Relaxed structures from a DFT study of a free-standing (100) film of 6 cation layers cut from non-polar orthorhombic (Pbcn) ZrO2; indexed on a 5.0 × 5.6 × 5.2 Å cell, with 2 H2O taken up on each face per 29 Å² cell

They can include metastable forms, forms that only their symmetry keeps from distorting, and reference structures, such as a clean host or a free molecule. Many lattices were held, and may come from another functional. Learned potentials proposed many of the starting structures, and made any amorphous part.

A film (8 H, 28 O and 12 Zr atoms), relaxed in r2SCAN+rVV10:
48
Lattice="5.183 0 0 0 5.615 0 0 0 30.4" pbc="T T F"
H 2.742 2.715 7.019
H 0.151 2.902 7.018
H 1.103 1.172 7.662
H 3.695 4.445 7.662
O 0.397 0.496 7.776
O 2.989 5.121 7.776
O 2.376 2.404 7.855
O 4.967 3.213 7.854
Zr 3.912 1.216 8.887
Zr 1.321 4.4 8.887
O 2.243 0.582 9.993
O 4.834 5.035 9.993
O 4.804 2.206 10.399
O 2.213 3.411 10.399
Zr 1.344 1.649 11.471
Zr 3.936 3.968 11.471
O 0.257 0.417 12.705
O 2.858 2.383 12.681
O 0.267 3.234 12.681
O 2.849 5.2 12.705
Zr 3.917 1.139 13.921
Zr 1.326 4.477 13.922
O 2.234 0.575 15.024
O 4.825 5.041 15.024
O 4.825 2.234 15.376
O 2.234 3.382 15.376
Zr 1.326 1.669 16.479
Zr 3.917 3.947 16.479
O 0.266 0.426 17.719
O 2.847 2.393 17.696
O 0.256 3.224 17.696
O 2.857 5.191 17.719
Zr 3.935 1.161 18.929
Zr 1.343 4.456 18.929
O 2.212 0.603 20.001
O 4.804 5.013 20.001
O 4.834 2.227 20.407
O 2.242 3.389 20.407
Zr 1.32 1.593 21.513
Zr 3.912 4.024 21.513
O 4.967 0.405 22.546
O 2.375 5.211 22.546
O 2.988 2.313 22.624
O 0.397 3.303 22.624
H 3.694 1.637 22.738
H 1.103 3.979 22.738
H 0.151 0.094 23.382
H 2.742 5.522 23.381

A film (8 H, 28 O and 12 Zr atoms), relaxed in r2SCAN+rVV10:
48
Lattice="5.183 0 0 0 5.615 0 0 0 30.6" pbc="T T F"
H 2.745 2.721 7.015
H 0.154 2.898 7.015
H 1.106 1.17 7.653
H 3.699 4.448 7.653
O 0.4 0.494 7.767
O 2.379 2.408 7.85
O 4.97 3.21 7.849
O 2.992 5.123 7.766
Zr 3.917 1.218 8.879
Zr 1.327 4.399 8.88
O 2.244 0.585 9.981
O 4.836 5.032 9.981
O 4.807 2.203 10.395
O 2.216 3.414 10.395
Zr 1.35 1.644 11.465
Zr 3.944 3.971 11.465
O 0.252 0.4 12.681
O 2.851 2.397 12.683
O 0.26 3.217 12.683
O 2.843 5.213 12.681
Zr 3.927 1.142 13.903
Zr 1.339 4.468 13.906
O 2.237 0.578 15
O 4.829 5.032 15.001
O 4.827 2.224 15.372
O 2.239 3.386 15.373
Zr 1.334 1.655 16.469
Zr 3.934 3.95 16.468
O 0.261 0.399 17.684
O 2.833 2.411 17.702
O 0.249 3.193 17.693
O 2.85 5.204 17.686
Zr 3.941 1.154 18.899
Zr 1.373 4.416 18.911
O 4.813 4.984 19.94
O 2.226 0.58 19.993
O 4.822 2.219 20.391
O 2.26 3.362 20.403
Zr 1.282 1.544 21.497
Zr 3.946 4.044 21.485
O 4.974 0.358 22.451
O 2.378 5.155 22.521
H 4.241 0.989 22.609
O 0.376 3.274 22.617
O 2.954 2.274 22.681
H 1.033 3.998 22.74
H 2.653 5.486 23.382
H 2.772 2.545 23.585

A film (8 H, 28 O and 12 Zr atoms), relaxed in r2SCAN+rVV10:
48
Lattice="5.183 0 0 0 5.615 0 0 0 30.3" pbc="T T F"
H 2.767 2.728 7.005
H 0.176 2.89 7.004
H 1.124 1.166 7.637
H 3.716 4.451 7.637
O 0.417 0.493 7.75
O 2.398 2.412 7.837
O 4.99 3.205 7.837
O 3.008 5.125 7.75
Zr 3.938 1.22 8.865
Zr 1.346 4.398 8.865
O 2.254 0.592 9.958
O 4.845 5.026 9.958
O 4.82 2.2 10.39
O 2.228 3.418 10.39
Zr 1.368 1.634 11.456
Zr 3.96 3.985 11.456
O 0.234 0.371 12.632
O 2.826 5.247 12.632
O 2.838 2.434 12.691
O 0.246 3.185 12.691
Zr 3.946 1.159 13.873
Zr 1.354 4.46 13.873
O 2.209 0.615 14.933
O 4.8 5.004 14.933
O 4.813 2.208 15.385
O 2.222 3.411 15.385
Zr 1.356 1.639 16.46
Zr 3.948 3.981 16.46
O 0.172 0.318 17.554
O 2.763 5.302 17.554
O 2.783 2.507 17.728
O 0.191 3.113 17.728
Zr 3.941 1.174 18.828
Zr 1.349 4.446 18.828
O 2.095 0.679 19.801
O 4.687 4.941 19.801
O 4.729 2.155 20.436
O 2.137 3.465 20.436
Zr 1.374 1.594 21.436
Zr 3.966 4.025 21.435
O 0.089 0.111 22.338
O 2.681 5.509 22.337
O 2.798 2.527 22.776
O 0.206 3.093 22.777
H 3.304 0.413 22.866
H 0.712 5.206 22.867
H 4.792 2.534 23.296
H 2.201 3.086 23.296
